Relaxed structures: MgAs2O6

In MgAs2O6, every As atom was replaced by P or Bi. Each began in the structure of MgAs2O6, and the atoms and the lattice relaxed within its symmetry.

MgAs2O6 (P-31m), relaxed in r2SCAN+D4 (VASP):
{"group": "P-31m", "cell": {"a": 4.764, "c": 4.504}, "sites": [["As", "2d", "1/3", "2/3", 0.5], ["Mg", "1a", 0, 0, 0], ["O", "6k", 0, 0.3619, 0.2756]]}

MgAs2O6 (P-31m), relaxed in LDA (SIESTA):
{"group": "P-31m", "cell": {"a": 4.817, "c": 4.48}, "sites": [["As", "2d", "1/3", "2/3", 0.5], ["Mg", "1a", 0, 0, 0], ["O", "6k", 0, 0.3633, 0.2686]]}

MgP2O6 (P-31m), relaxed in r2SCAN+D4 (VASP):
{"group": "P-31m", "cell": {"a": 4.457, "c": 4.458}, "sites": [["Mg", "1a", 0, 0, 0], ["O", "6k", 0, 0.3705, 0.2895], ["P", "2d", "1/3", "2/3", 0.5]]}

MgP2O6 (P-31m), relaxed in LDA (SIESTA):
{"group": "P-31m", "cell": {"a": 4.468, "c": 4.442}, "sites": [["Mg", "1a", 0, 0, 0], ["O", "6k", 0, 0.372, 0.2865], ["P", "2d", "1/3", "2/3", 0.5]]}

MgBi2O6 (P-31m), relaxed in r2SCAN+D4 (VASP):
{"group": "P-31m", "cell": {"a": 5.448, "c": 4.478}, "sites": [["Bi", "2d", "1/3", "2/3", 0.5], ["Mg", "1a", 0, 0, 0], ["O", "6k", 0, 0.3384, 0.2499]]}

MgBi2O6 (P-31m), relaxed in LDA (SIESTA):
{"group": "P-31m", "cell": {"a": 5.529, "c": 4.325}, "sites": [["Bi", "2d", "1/3", "2/3", 0.5], ["Mg", "1a", 0, 0, 0], ["O", "6k", 0, 0.3389, 0.2403]]}

MgP2O6 (P-31m), held on the lattice of MgAs2O6, relaxed in r2SCAN (VASP):
{"group": "P-31m", "cell": {"a": 4.774, "c": 4.532}, "sites": [["Mg", "1a", 0, 0, 0], ["O", "6k", 0, 0.378, 0.293], ["P", "2d", "1/3", "2/3", 0.5]]}

MgP2O6 (P-31m), held on the lattice of MgAs2O6, relaxed in r2SCAN+D4 (VASP):
{"group": "P-31m", "cell": {"a": 4.764, "c": 4.504}, "sites": [["Mg", "1a", 0, 0, 0], ["O", "6k", 0, 0.3776, 0.292], ["P", "2d", "1/3", "2/3", 0.5]]}

MgP2O6 (P-31m), held on the lattice of MgAs2O6, relaxed in LDA (SIESTA):
{"group": "P-31m", "cell": {"a": 4.817, "c": 4.481}, "sites": [["Mg", "1a", 0, 0, 0], ["O", "6k", 0, 0.3795, 0.2885], ["P", "2d", "1/3", "2/3", 0.5]]}
